Relaxed crystal structures

EuOF (R-3m), relaxed in r2SCAN:
{"group": "R-3m", "cell": {"a": 3.892, "c": 19.259}, "sites": [["Eu", "6c", 0, 0, 0.2421], ["O", "6c", 0, 0, 0.1224], ["F", "6c", 0, 0, 0.3705]]}

LiEuOSe (P4/nmm), relaxed in r2SCAN:
{"group": "P4/nmm", "origin": 2, "cell": {"a": 3.961, "c": 9.05}, "sites": [["Eu", "2c", 0.25, 0.25, 0.1281], ["O", "2a", 0.75, 0.25, 0], ["Li", "2b", 0.75, 0.25, 0.5], ["Se", "2c", 0.25, 0.25, 0.6744]]}

Eu(OH)Br2 (Pmmn), relaxed in r2SCAN:
{"group": "Pmmn", "origin": 2, "cell": {"a": 8.998, "b": 3.847, "c": 6.284}, "sites": [["Eu", "2a", 0.25, 0.25, 0.4788], ["O", "2b", 0.25, 0.75, 0.2847], ["H", "2b", 0.25, 0.75, 0.131], ["Br", "4f", 0.5596, 0.25, 0.2584]]}

Eu(OH)Br2 (P21/m), relaxed in r2SCAN:
{"group": "P2_1/m", "cell": {"a": 8.749, "b": 3.92, "c": 7.018, "beta": 114.54}, "sites": [["Eu", "2e", 0.8888, 0.25, 0.1459], ["O", "2e", 0.9481, 0.25, 0.8401], ["H", "2e", 0.845, 0.25, 0.7135], ["Br", "2e", 0.36, 0.25, 0.1291], ["Br", "2e", 0.2009, 0.25, 0.5783]]}

Eu(OH)I2 (P21/m), relaxed in r2SCAN:
{"group": "P2_1/m", "cell": {"a": 9.407, "b": 4.119, "c": 7.362, "beta": 110.95}, "sites": [["Eu", "2e", 0.9054, 0.25, 0.1492], ["O", "2e", 0.959, 0.25, 0.8518], ["H", "2e", 0.8655, 0.25, 0.7396], ["I", "2e", 0.353, 0.25, 0.1218], ["I", "2e", 0.2089, 0.25, 0.5692]]}
